Relaxed crystal structures

TlAlTe2 (I-4m2), relaxed in r2SCAN+rVV10:
{"group": "I-4m2", "cell": {"a": 4.15, "c": 14.761}, "sites": [["Tl", "2a", 0, 0, 0], ["Al", "2c", 0, 0.5, 0.25], ["Te", "4e", 0, 0, 0.3601]]}

TlAl3Te5 (P21/m), relaxed in r2SCAN+rVV10:
{"group": "P2_1/m", "cell": {"a": 8.223, "b": 4.206, "c": 17.411, "beta": 96.78}, "sites": [["Tl", "2e", 0.2238, 0.25, 0.8936], ["Al", "2e", 0.7138, 0.75, 0.855], ["Al", "2e", 0.9164, 0.25, 0.6711], ["Al", "2e", 0.4193, 0.25, 0.671], ["Te", "2e", 0.7363, 0.25, 0.9462], ["Te", "2e", 0.9589, 0.75, 0.7724], ["Te", "2e", 0.4274, 0.75, 0.7723], ["Te", "2e", 0.6462, 0.25, 0.5841], ["Te", "2e", 0.1463, 0.25, 0.5851]]}

TlAlTe2 (Immm), relaxed in r2SCAN+rVV10:
{"group": "Immm", "cell": {"a": 7.758, "b": 4.235, "c": 16.173}, "sites": [["Tl", "4i", 0, 0, 0.3725], ["Al", "4i", 0, 0, 0.1031], ["Te", "4e", 0.2607, 0, 0], ["Te", "4j", 0.5, 0, 0.3002]]}

Tl2SiTe3 (P-1), relaxed in r2SCAN+rVV10:
{"group": "P-1", "cell": {"a": 7.268, "b": 7.342, "c": 9.856, "alpha": 65.01, "beta": 83.5, "gamma": 114.49}, "sites": [["Tl", "2i", 0.2241, 0.3801, 0.1636], ["Tl", "2i", 0.3394, 0.7784, 0.3944], ["Si", "2i", 0.884, 0.7586, 0.188], ["Te", "2i", 0.277, 1.0409, -0.003], ["Te", "2i", 0.7516, 0.3579, 0.2375], ["Te", "2i", 0.8482, 0.7972, 0.4256]]}

TlAl3Te5 (I212121), relaxed in r2SCAN+rVV10:
{"group": "I2_12_12_1", "cell": {"a": 5.562, "b": 12.369, "c": 17.135}, "sites": [["Tl", "4b", 0.25, 0.0631, 0], ["Al", "4a", 0.9461, 0, 0.25], ["Al", "4c", 0, 0.25, 0.4154], ["Al", "4c", 0, 0.25, 0.7661], ["Te", "4b", 0.25, 0.6181, 0], ["Te", "8d", 0.2375, 0.1177, 0.6684], ["Te", "8d", 0.2431, 0.3777, 0.8557]]}

TlAl3Te5 (Cc), relaxed in r2SCAN:
{"group": "Cc", "cell": {"a": 14.085, "b": 13.013, "c": 7.234, "beta": 77.34}, "sites": [["Tl", "4a", 0.99, 0.8911, 0], ["Al", "4a", 0.1463, 0.5949, 0.2753], ["Al", "4a", 0.4016, 0.9199, 0.5307], ["Al", "4a", 0.3955, 0.2418, 0.5106], ["Te", "4a", 0.0817, 0.2349, 0.939], ["Te", "4a", 0.0934, 0.5868, 0.94], ["Te", "4a", 0.3231, 0.9195, 0.2269], ["Te", "4a", 0.3184, 0.2379, 0.2145], ["Te", "4a", 0.337, 0.589, 0.1994]]}
